Relaxed surfaces of MnSbBiS4 (Cmc21)

Miller indices refer to the conventional cell with roughly a = 3.9 Å, b = 12.6 Å, c = 13.4 Å. A slab's termination, or an adsorbate's site, needn't be the most stable one. Unless it was free, the lattice is the bulk crystal's, which may come from another functional.

A (001) slab (4 Bi, 4 Mn, 16 S and 4 Sb atoms), relaxed in r2SCAN+rVV10 with the first 12 atoms held:
28
Lattice="6.5755 0 0 2.2575 7.3684 0 0 0 25.8361" pbc="T T F"
S 3.558 0.915 10.155
S 4.687 4.6 10.155
Bi 5.979 2.186 11.461
Bi 7.108 5.87 11.461
S 1.687 3.503 11.867
S 2.816 7.187 11.867
S 4.204 0.732 13.969
S 5.333 4.416 13.969
Sb 3.16 3.065 14.619
Sb 4.288 6.749 14.619
S 0.798 1.776 15.745
S 1.927 5.46 15.745
S 3.415 2.98 7.266
S 4.544 6.664 7.266
Sb 4.401 0.662 7.848
Sb 5.53 4.346 7.848
S 6.871 1.92 9.043
S 8 5.604 9.043
Mn 2.432 3.278 9.515
Mn 3.56 6.962 9.515
Mn 5.139 0.45 16.309
Mn 6.268 4.134 16.309
S 4.153 2.766 16.907
S 5.282 6.45 16.907
Bi 1.645 1.521 18.153
Bi 2.774 5.205 18.153
S 6.006 0.184 18.682
S 7.135 3.868 18.682

A (130) slab (8 Bi, 8 Mn, 32 S and 8 Sb atoms), relaxed in r2SCAN+rVV10 with the first 20 atoms held:
56
Lattice="8.5404 0 0 0 13.4777 0 0 0 26.3224" pbc="T T F"
S 8.116 0.572 11.047
Bi 2.312 1.878 11.152
S 4.938 2.284 11.352
S 4.061 9.023 12.133
Bi 6.687 8.617 12.334
S 0.882 7.311 12.439
Mn 3.424 6.684 12.721
S 0.397 11.125 12.903
S 5.978 6.162 12.993
Sb 0.128 5.036 13.14
Sb 2.938 11.775 13.182
S 5.628 12.901 13.329
S 2.669 4.386 13.419
Mn 8.183 13.423 13.601
S 2.184 0.572 13.884
Bi 4.92 1.878 13.989
S 7.546 2.284 14.189
S 6.669 9.023 14.97
Bi 0.754 8.617 15.17
S 3.49 7.311 15.275
S 3.708 11.033 7.455
Sb 6.034 11.581 7.56
S 0.56 12.812 7.701
S 5.517 0.452 8.067
Mn 3.012 13.279 8.162
Bi 8.318 1.583 8.551
S 2.337 2.229 8.556
S 1.263 9.031 9.276
Bi 3.782 8.69 9.525
S 6.804 7.376 9.648
S 6.405 11.098 10.036
Mn 0.753 6.787 10.057
S 3.282 6.188 10.181
Sb 0.42 11.598 10.21
Mn 5.572 0.011 10.548
Sb 5.968 5.278 10.483
S 8.523 4.441 10.597
S 3.088 12.885 10.605
S 8.519 6.146 15.717
S 3.083 11.178 15.725
Mn 6.035 6.749 15.774
Sb 5.641 12.015 15.838
Sb 2.647 4.858 16.111
S 8.324 12.925 16.141
Mn 2.314 0.046 16.265
S 5.201 4.358 16.285
S 4.804 0.634 16.674
Bi 7.826 1.95 16.797
S 1.805 2.29 17.045
Bi 3.288 8.319 17.771
S 0.73 8.966 17.767
Mn 0.054 6.539 18.16
S 6.09 7.189 18.256
S 2.506 6.071 18.622
Sb 5.573 4.84 18.762
S 7.899 4.293 18.867

A (023) slab (12 Bi, 12 Mn, 48 S and 12 Sb atoms), relaxed in r2SCAN+rVV10 with the first 36 atoms held:
84
Lattice="7.7065 0 0 1.928 23.1817 0 0 0 27.8085" pbc="T T F"
S 3.845 6.816 11.496
S 7.698 6.816 11.496
S 1.921 3.78 12.253
S 5.774 3.78 12.253
S 3.849 0.531 12.392
S 7.702 0.531 12.392
S 3.863 19.872 12.553
S 7.717 19.872 12.553
S 3.863 15.833 13.335
S 7.716 15.833 13.335
Bi 1.939 18.173 13.268
Bi 5.792 18.173 13.268
Mn 3.845 2.704 13.664
Mn 7.699 2.704 13.664
Bi 1.915 5.995 13.688
Bi 5.769 5.995 13.688
Mn 1.935 14.102 13.802
Mn 5.788 14.102 13.802
Sb 3.851 22.722 13.899
Sb 7.705 22.722 13.899
S 3.859 12.418 14.363
S 7.712 12.418 14.363
Sb 1.93 10.234 14.54
Sb 5.783 10.234 14.54
S 3.858 8.487 14.989
S 7.711 8.487 14.989
S 3.844 4.768 15.064
S 7.697 4.768 15.064
S 1.918 1.701 15.151
S 5.771 1.701 15.151
S 1.922 21.846 15.908
S 5.775 21.846 15.908
S 3.849 18.597 16.047
S 7.703 18.597 16.047
S 1.936 14.757 16.208
S 5.79 14.757 16.208
Sb 1.933 19.715 7.235
Sb 5.786 19.715 7.235
S 3.859 18.152 7.739
S 7.713 18.152 7.739
S 3.832 8.948 8.605
S 7.685 8.948 8.605
S 1.919 5.645 8.716
S 5.772 5.645 8.716
S 1.931 20.742 9.377
S 5.784 20.742 9.377
Mn 1.907 7.806 9.828
Mn 5.76 7.806 9.828
Bi 3.84 10.899 10.127
Bi 7.693 10.899 10.127
Sb 3.846 4.714 10.186
Sb 7.7 4.714 10.186
Mn 3.856 19.292 10.158
Mn 7.709 19.292 10.158
S 1.932 17.468 10.774
S 5.785 17.468 10.774
Sb 3.853 15.343 10.909
Sb 7.707 15.343 10.909
S 1.93 13.608 11.376
S 5.783 13.608 11.376
S 1.913 9.826 11.522
S 5.767 9.826 11.522
Bi 3.865 13.023 16.848
Bi 7.718 13.023 16.848
S 1.935 10.736 17.015
S 5.788 10.736 17.015
Bi 3.844 0.871 17.273
Bi 7.698 0.871 17.273
Mn 3.868 8.877 17.439
Mn 7.721 8.877 17.439
Mn 3.853 20.968 17.518
Mn 7.706 20.968 17.518
Sb 1.923 17.899 17.597
Sb 5.777 17.899 17.597
S 1.94 7.336 18.03
S 5.793 7.336 18.03
S 1.927 19.909 18.828
S 5.781 19.909 18.828
S 3.846 23.064 18.809
S 7.7 23.064 18.809
S 3.862 9.807 20.014
S 7.715 9.807 20.014
Bi 1.935 8.114 20.37
Bi 5.789 8.114 20.37

A (131) slab (16 Bi, 16 Mn, 64 S and 16 Sb atoms), relaxed in r2SCAN+rVV10 with the first 48 atoms held:
112
Lattice="8.5404 0 0 3.3245 27.5459 0 0 0 25.0006" pbc="T T F"
Sb 3.655 10.058 10.413
Sb 9.587 23.831 10.413
S 6.345 11.129 10.789
S 3.737 24.902 10.789
Mn 8.899 11.584 11.163
Mn 6.291 25.357 11.163
S 4.207 5.259 11.542
S 10.139 19.031 11.542
S 7.385 6.997 11.596
S 2.9 12.14 11.568
S 4.777 20.77 11.596
S 8.833 25.912 11.568
Mn 6.748 4.587 11.689
Bi 1.471 6.558 11.708
Mn 4.14 18.36 11.689
Bi 7.404 20.331 11.708
Sb 3.453 2.888 11.76
S 0.762 4.02 11.847
Sb 9.385 16.661 11.76
S 6.695 17.793 11.847
S 5.994 2.194 11.899
Bi 5.636 13.396 11.94
S 3.386 15.967 11.899
Bi 11.569 27.169 11.94
S 8.262 13.752 12.219
S 5.654 27.525 12.219
S 3.722 8.895 12.782
S 9.654 22.668 12.782
Sb 6.263 9.474 13.188
Sb 3.655 23.247 13.188
S 8.953 10.545 13.564
S 6.345 24.318 13.564
Mn 2.967 11 13.938
Mn 8.899 24.773 13.938
S 6.815 4.674 14.318
S 5.508 11.555 14.343
S 4.207 18.447 14.318
S 11.441 25.328 14.343
S 1.453 6.413 14.371
S 7.385 20.185 14.371
Sb 6.061 2.304 14.536
Mn 0.816 4.003 14.464
Bi 4.079 5.974 14.483
Sb 3.453 16.077 14.536
Mn 6.748 17.776 14.464
Bi 10.011 19.747 14.483
S 3.37 3.436 14.623
S 9.303 17.209 14.623
S 7.02 9.975 7.438
S 4.412 23.748 7.438
Sb 9.349 10.436 7.737
Sb 6.741 24.209 7.737
S 3.841 11.694 8.024
S 9.774 25.467 8.024
Mn 6.288 12.038 8.523
Mn 3.68 25.811 8.523
S 1.597 5.866 8.831
S 4.602 7.535 8.794
S 8.857 12.611 8.751
S 7.529 19.638 8.831
S 10.534 21.308 8.794
S 6.249 26.384 8.751
Bi 7.077 7.192 8.956
Bi 4.469 20.965 8.956
S 6.66 4.581 9.131
Mn 4.085 5.212 9.102
S 4.052 18.354 9.131
Mn 10.017 18.985 9.102
S 3.346 2.806 9.237
Sb 0.764 3.641 9.183
S 9.279 16.579 9.237
Sb 6.697 17.414 9.183
Bi 2.993 13.698 9.267
Bi 8.925 27.471 9.267
S 8.232 0.534 9.473
S 5.624 14.307 9.473
S 9.668 9.442 10.083
S 7.06 23.215 10.083
S 8.583 1.574 14.731
S 5.975 15.347 14.731
Bi 8.251 12.961 14.911
Bi 5.643 26.734 14.911
S 2.366 13.202 14.973
S 8.299 26.974 14.973
S 6.337 8.349 15.5
S 3.729 22.122 15.5
Sb 8.973 9.163 15.784
Sb 6.365 22.936 15.784
S 3.009 9.977 16.302
S 8.941 23.75 16.302
Mn 5.647 10.526 16.552
Mn 3.039 24.299 16.552
Mn 3.371 3.383 17.045
Bi 6.634 5.173 17.036
S 8.12 11.047 17.044
Mn 9.304 17.155 17.045
Bi 4.026 18.946 17.036
S 5.512 24.82 17.044
S 0.905 4.051 17.074
S 4.089 5.828 17.124
S 6.837 17.824 17.074
S 10.021 19.601 17.124
S 2.636 0.994 17.211
S 8.568 14.767 17.211
Sb 0.274 1.656 17.279
Sb 6.206 15.429 17.279
S 5.837 2.814 17.393
Bi 2.613 12.267 17.426
S 3.229 16.587 17.393
Bi 8.546 26.04 17.426
S 5.066 12.457 17.842
S 10.998 26.23 17.842
